Relaxed structures: Pnnm CaBr2(100) on P63mc CdSe(10-10)

1 cell of CaBr2(100) on 1 of CdSe(10-10), with [001] along [1-210]; the film is strained by +2.2% and −0.1% in the plane and −2.3% along its normal. The learned potential PET-MAD placed the film on the substrate, for up to three pairs of terminations. DFT then relaxed up to 6 Å on each side of the interface, with the rest of the substrate held and the rest of the film rigid, and the same atoms of each slab alone.

The interface (12 Br, 6 Ca, 12 Cd and 12 Se atoms), relaxed in r2SCAN+rVV10:
42
Lattice="4.3285 0 0 0 7.0487 0 0 0 56" pbc="T T F"
Se 2.163 4.154 7.523
Cd 2.167 6.536 8.36
Cd 0 3.524 8.872
Se 0.001 0.805 8.991
Se 4.328 4.354 11.425
Cd 0.001 7.003 11.511
Se 2.164 0.87 12.703
Cd 2.164 3.523 12.703
Se 2.164 4.394 15.202
Cd 2.164 7.047 15.202
Se 0 0.87 16.452
Cd 0 3.523 16.452
Se 0 4.394 18.951
Cd 0 7.047 18.951
Se 2.164 0.87 20.2
Cd 2.164 3.523 20.2
Se 2.164 4.394 22.699
Cd 2.164 7.047 22.699
Cd 4.327 3.462 23.872
Se 0.016 0.825 24.003
Se 4.227 4.389 26.331
Cd 0.143 0.018 26.556
Cd 2.06 3.361 27.445
Se 2.318 0.802 27.92
Br 1.079 4.691 29.721
Ca 3.154 6.488 30.557
Br 0.989 0.941 31.798
Br 3.228 4.46 32.661
Ca 1.06 3.036 33.906
Br 3.223 1.855 35.417
Br 1.059 5.376 35.628
Ca 3.224 6.547 37.132
Br 1.06 0.666 38.644
Br 3.224 4.195 38.847
Ca 1.059 3.026 40.354
Br 3.223 1.855 41.861
Br 1.059 5.376 42.072
Ca 3.223 6.536 43.581
Br 1.058 0.522 45.219
Br 3.225 4.157 45.203
Ca 1.061 2.95 46.782
Br 3.225 2.417 48.476

The strained slab of Pnnm CaBr2(100) alone (12 Br and 6 Ca atoms), relaxed in r2SCAN+rVV10:
18
Lattice="4.3285 0 0 0 7.0487 0 0 0 33.6" pbc="T T F"
Br 1.058 5.961 7.062
Ca 3.223 6.483 8.762
Br 1.061 0.641 10.338
Br 3.225 4.06 10.334
Ca 1.061 3.014 11.965
Br 3.226 1.855 13.478
Br 1.063 5.376 13.689
Ca 3.228 6.547 15.194
Br 1.064 0.666 16.705
Br 3.228 4.196 16.908
Ca 1.063 3.027 18.415
Br 3.226 1.855 19.922
Br 1.063 5.376 20.133
Ca 3.227 6.537 21.642
Br 1.062 0.522 23.28
Br 3.229 4.157 23.264
Ca 1.065 2.95 24.843
Br 3.229 2.418 26.538
